Relaxed crystal structures

K2BeCl4 (I-42m), relaxed in r2SCAN+rVV10:
{"group": "I-42m", "cell": {"a": 7.266, "c": 6.974}, "sites": [["Be", "2a", 0, 0, 0], ["K", "4c", 0, 0.5, 0], ["Cl", "8i", 0.1579, 0.1579, 0.1797]]}

K2BaCl4 (I4/mmm), relaxed in r2SCAN+rVV10:
{"group": "I4/mmm", "cell": {"a": 5.211, "c": 14.925}, "sites": [["Ba", "2a", 0, 0, 0], ["K", "4e", 0, 0, 0.2683], ["Cl", "8g", 0, 0.5, 0.1245]]}

CsKCl2 (P4/mmm), relaxed in r2SCAN+rVV10:
{"group": "P4/mmm", "cell": {"a": 3.904, "c": 7.891}, "sites": [["K", "1a", 0, 0, 0], ["Cs", "1b", 0, 0, 0.5], ["Cl", "2h", 0.5, 0.5, 0.2298]]}
